Relaxed structures: K4NaAt5

One point defect at a time was put into K4NaAt5: K vacancy (site 2 of 2); At-on-K antisite (site 2 of 2); At vacancy (site 2 of 3). The perfect cell has 30 atoms. Its lattice was held, and the atoms relaxed.

K4NaAt5 (R-3m), relaxed in r2SCAN:
{"group": "R-3m", "cell": {"a": 5.045, "c": 62.323}, "sites": [["At", "3b", 0, 0, 0.5], ["At", "6c", 0, 0, 0.0978], ["At", "6c", 0, 0, 0.3047], ["K", "6c", 0, 0, 0.2011], ["K", "6c", 0, 0, 0.3966], ["Na", "3a", 0, 0, 0]]}

A neutral K vacancy (site 2 of 2) in K4NaAt5 (R-3m), 30-atom cell, spin-polarized, relaxed in r2SCAN:
29
Lattice="-7.5668 4.3687 0 0 8.7374 0 2.5223 -1.4562 -20.7742" pbc="T T T"
Na -4.995 2.884 -20.675
Na -0.05 2.883 -20.675
Na -2.522 7.339 -20.675
At 0.048 -0.028 -19.054
At -2.522 4.424 -19.054
At -5.093 8.71 -19.054
K -5.045 5.825 -16.847
K 0 5.825 -16.847
At -5.058 2.92 -14.705
At 0.012 2.92 -14.705
At -2.522 7.267 -14.705
K -0.015 0.009 -12.583
K -2.522 4.352 -12.584
K -5.03 8.745 -12.584
At -2.523 1.457 -10.378
At -5.045 5.824 -10.392
At 0.001 5.826 -10.392
K 0.003 2.914 -8.25
K -2.522 7.278 -8.25
K -5.047 2.914 -8.246
At -0.005 0.003 -6.07
At -2.518 4.37 -6.07
At -5.044 8.733 -6.07
K -2.525 1.458 -3.925
K -5.044 5.821 -3.925
K 0.003 5.827 -3.925
At -5.045 2.912 -1.791
At 0.001 2.912 -1.754
At -2.522 7.281 -1.754

A neutral K vacancy (site 2 of 2) in K4NaAt5 (R-3m), 30-atom cell, spin-polarized, relaxed in PBEsol:
29
Lattice="-7.4726 4.3143 0 0 8.6287 0 2.4909 -1.4381 -20.5091" pbc="T T T"
Na -4.947 2.856 -20.427
Na -0.035 2.856 -20.427
Na -2.491 7.231 -20.427
At 0.046 -0.027 -18.823
At -2.491 4.368 -18.824
At -5.028 8.602 -18.824
K -4.982 5.753 -16.643
K 0 5.752 -16.643
At -4.992 2.882 -14.518
At 0.009 2.882 -14.518
At -2.491 7.18 -14.518
K -0.01 0.006 -12.423
K -2.491 4.304 -12.423
K -4.973 8.634 -12.423
At -4.982 5.752 -10.254
At 0.001 5.753 -10.254
At -2.492 1.439 -10.245
K -4.983 2.877 -8.135
K 0.002 2.877 -8.138
K -2.491 7.189 -8.138
At -0.003 0.002 -5.987
At -2.488 4.316 -5.987
At -4.981 8.625 -5.987
K -2.493 1.439 -3.865
K -4.982 5.75 -3.866
K 0.002 5.753 -3.866
At -4.982 2.876 -1.755
At 0 2.876 -1.72
At -2.491 7.19 -1.72

A neutral At-on-K antisite (site 2 of 2) in K4NaAt5 (R-3m), 30-atom cell, spin-polarized, relaxed in r2SCAN:
30
Lattice="-7.5668 4.3687 0 0 8.7374 0 2.5223 -1.4562 -20.7742" pbc="T T T"
At 0.347 -0.2 -19.241
At -2.361 4.299 -19.007
At -4.903 8.633 -19.007
At -2.563 1.48 -16.874
K -5.087 5.697 -16.805
K 0.09 5.925 -16.805
At -0.109 2.98 -14.698
At -2.636 7.342 -14.698
At -5.378 3.105 -14.371
K -2.647 4.405 -12.503
K -5.138 8.827 -12.503
K -0.225 0.13 -12.399
At -5.126 5.904 -10.355
At -0.109 5.855 -10.355
At -2.646 1.528 -10.296
K -5.128 2.96 -8.229
K -0.036 2.951 -8.214
K -2.574 7.293 -8.214
At -0.017 0.01 -6.085
At -2.536 4.346 -6.089
At -5.031 8.76 -6.089
K -5.006 5.813 -3.996
K 0.03 5.798 -3.996
K -2.461 1.421 -3.925
At -4.974 2.872 -1.838
At 0.146 2.919 -1.826
At -2.455 7.152 -1.826
Na -7.398 4.271 -0.113
Na -2.441 4.204 -0.049
Na -4.862 8.75 -0.049

A neutral At-on-K antisite (site 2 of 2) in K4NaAt5 (R-3m), 30-atom cell, spin-polarized, relaxed in PBEsol:
30
Lattice="-7.4726 4.3143 0 0 8.6287 0 2.4909 -1.4381 -20.5091" pbc="T T T"
At 0.066 -0.038 -18.867
At -2.49 4.387 -18.865
At -5.045 8.592 -18.865
At -2.491 1.438 -16.643
K -4.982 5.752 -16.622
K 0 5.753 -16.622
At -5.052 2.917 -14.412
At 0.068 2.916 -14.414
At -2.491 7.112 -14.414
K -0.043 0.025 -12.316
K -2.492 4.265 -12.317
K -4.94 8.654 -12.317
At -2.491 1.438 -10.179
At -4.982 5.753 -10.225
At -0.001 5.752 -10.225
K -4.994 2.883 -8.113
K 0.012 2.883 -8.11
K -2.491 7.176 -8.11
At -0.001 0.001 -6.003
At -2.494 4.307 -6.003
At -4.977 8.635 -6.003
K -2.482 1.433 -3.903
K -0.008 5.748 -3.907
K -4.982 5.762 -3.907
At -4.982 2.877 -1.8
At 0.001 2.877 -1.779
At -2.491 7.189 -1.779
Na -7.426 4.287 -0.052
Na -2.537 4.287 -0.051
Na -4.981 8.682 -0.051

A neutral At vacancy (site 2 of 3) in K4NaAt5 (R-3m), 30-atom cell, spin-polarized, relaxed in r2SCAN:
29
Lattice="-7.5668 4.3687 0 0 8.7374 0 2.5223 -1.4562 -20.7742" pbc="T T T"
Na 2.522 -1.456 -20.772
Na 0 2.913 -20.772
Na -2.522 7.281 -20.768
At 0.009 0.005 -18.964
At -2.522 4.359 -18.964
At -5.053 8.742 -18.964
K -5.014 5.843 -16.809
K -0.031 5.843 -16.809
K -2.522 10.158 -16.809
At -5.044 2.912 -14.68
At 0 2.912 -14.68
K -2.522 4.405 -12.555
K -5.013 8.719 -12.555
K -0.032 8.719 -12.555
At -2.522 1.467 -10.408
At -5.054 5.819 -10.408
At 0.01 5.819 -10.408
K -2.522 7.281 -8.25
K -5.045 2.912 -8.243
K 0 2.912 -8.243
At -2.522 4.37 -6.098
At -5.043 8.737 -6.098
At -0.001 8.737 -6.098
K -2.522 1.457 -3.946
K -5.045 5.824 -3.946
K 0 5.825 -3.946
At 0.001 2.913 -1.779
At -2.523 7.282 -1.78
At -5.045 11.649 -1.779

A neutral At vacancy (site 2 of 3) in K4NaAt5 (R-3m), 30-atom cell, spin-polarized, relaxed in PBEsol:
29
Lattice="-7.4726 4.3143 0 0 8.6287 0 2.4909 -1.4381 -20.5091" pbc="T T T"
At 0 0 -18.738
At -2.491 4.315 -18.738
At -4.981 8.628 -18.739
K -4.972 5.758 -16.624
K -0.01 5.758 -16.624
K -2.491 10.055 -16.624
At -4.982 2.876 -14.5
At 0 2.876 -14.5
K -2.491 4.326 -12.379
K -4.972 8.623 -12.38
K -0.01 8.623 -12.379
At -2.491 1.437 -10.273
At -4.981 5.753 -10.273
At -0.001 5.753 -10.273
K -4.982 2.876 -8.128
K 0 2.876 -8.128
K -2.491 7.191 -8.127
At 0 0 -6.013
At -2.491 4.314 -6.013
At -4.982 8.629 -6.013
K -2.491 1.438 -3.885
K -4.982 5.752 -3.885
K 0 5.752 -3.885
At -4.982 2.876 -1.744
At 0 2.876 -1.744
At -2.491 7.191 -1.744
Na 0 0 -0.005
Na -2.491 4.314 -0.005
Na -4.982 8.629 -0.005
